Relaxed point defects in Zr6Ge2Si (P-62m)

Each is one defect in a periodic cell, named by the atoms that it adds and removes. Nearby atoms may have rearranged, and its site needn't be the most stable one. Unless it was free, the lattice is the bulk crystal's, which may come from another functional.

One interstitial O atom (Ge12OSi6Zr36), relaxed in r2SCAN with the lattice free:
55
Lattice="3.7203 -6.4324 -7.643 -7.4307 0.0069 -7.6438 3.7089 6.4262 -7.6433" pbc="T T T"
Si -0.013 0.011 -19.1
Zr -0.94 -1.624 -17.2
Zr -0.967 1.676 -17.233
Zr 1.858 0.003 -17.132
Si -3.69 -6.392 -15.285
Zr -2.219 -3.828 -15.288
Zr 1.441 -2.62 -15.292
O 2.564 -0.816 -15.302
Zr -3.042 0.026 -15.295
Si -0.222 0.057 -15.294
Zr 4.492 0.057 -15.286
Zr 1.457 2.681 -15.297
Zr -2.233 3.864 -15.285
Zr 1.858 -0.007 -13.456
Zr -1.836 -6.41 -13.358
Zr -4.643 -4.774 -13.356
Ge -0.011 -4.282 -13.365
Ge -3.718 -2.117 -13.391
Zr -0.944 -1.622 -13.378
Zr 6.481 -1.606 -13.389
Zr -0.969 1.67 -13.356
Ge 3.702 2.141 -13.413
Ge -3.732 2.165 -13.383
Ge -0.013 4.318 -13.369
Ge 3.792 -2.233 -13.211
Zr -2.226 -3.821 -11.467
Zr 1.493 -2.571 -11.476
Zr -3.003 0.017 -11.472
Si -0.009 0.019 -11.483
Zr 4.424 0.012 -11.489
Zr 1.526 2.561 -11.51
Zr -2.232 3.864 -11.453
Ge 0.072 4.199 -9.739
Zr 2.784 -4.787 -9.574
Ge -3.722 -2.108 -9.569
Ge 3.713 -2.126 -9.56
Zr -0.945 -1.605 -9.568
Zr -5.561 0.011 -9.567
Zr 1.869 0.007 -9.576
Zr -0.958 1.641 -9.561
Ge -3.722 2.144 -9.56
Ge 3.7 2.161 -9.572
Ge -0.022 -4.281 -9.542
Zr 2.764 4.827 -9.543
Zr 1.492 -2.579 -7.656
Si -0.001 0.014 -7.658
Zr 1.492 2.603 -7.652
Zr -3.002 0.016 -7.646
Zr -0.939 -1.607 -5.75
Zr 1.866 0.008 -5.741
Zr -0.957 1.639 -5.747
Zr 1.486 -2.58 -3.841
Zr -2.998 0.023 -3.809
Si -0.009 0.008 -3.832
Zr 1.519 2.56 -3.794
